Relaxed crystal structures

YIn2 (P6/mmm), relaxed in r2SCAN:
{"group": "P6/mmm", "cell": {"a": 4.934, "c": 3.582}, "sites": [["Y", "1a", 0, 0, 0], ["In", "2d", "1/3", "2/3", 0.5]]}

YCd2 (P6/mmm), relaxed in r2SCAN:
{"group": "P6/mmm", "cell": {"a": 4.897, "c": 3.512}, "sites": [["Y", "1a", 0, 0, 0], ["Cd", "2d", "1/3", "2/3", 0.5]]}

YTl2 (P6/mmm), relaxed in r2SCAN:
{"group": "P6/mmm", "cell": {"a": 5.181, "c": 3.485}, "sites": [["Y", "1a", 0, 0, 0], ["Tl", "2d", "1/3", "2/3", 0.5]]}

LaTl2 (P6/mmm), relaxed in r2SCAN:
{"group": "P6/mmm", "cell": {"a": 5.217, "c": 3.768}, "sites": [["La", "1a", 0, 0, 0], ["Tl", "2d", "1/3", "2/3", 0.5]]}

YCd2 (P6/mmm), relaxed in PBEsol:
{"group": "P6/mmm", "cell": {"a": 4.859, "c": 3.425}, "sites": [["Y", "1a", 0, 0, 0], ["Cd", "2d", "1/3", "2/3", 0.5]]}

YIr2 (Fd-3m), relaxed in PBEsol:
{"group": "Fd-3m", "origin": 2, "cell": {"a": 7.493}, "sites": [["Y", "8a", 0.125, 0.125, 0.125], ["Ir", "16d", 0.5, 0.5, 0.5]]}

YIn2 (P63/mmc), relaxed in r2SCAN:
{"group": "P6_3/mmc", "cell": {"a": 4.965, "c": 7.092}, "sites": [["Y", "2b", 0, 0, 0.25], ["In", "4f", "1/3", "2/3", 0.4841]]}

YPd2 (I4/mmm), relaxed in r2SCAN:
{"group": "I4/mmm", "cell": {"a": 3.558, "c": 9.009}, "sites": [["Y", "2a", 0, 0, 0], ["Pd", "4e", 0, 0, 0.3322]]}

YIn2 (Cmmm), relaxed in r2SCAN:
{"group": "Cmmm", "cell": {"a": 14.235, "b": 4.607, "c": 4.639}, "sites": [["Y", "4g", 0.3463, 0, 0], ["In", "4h", 0.1764, 0, 0.5], ["In", "2c", 0.5, 0, 0.5], ["In", "2a", 0, 0, 0]]}
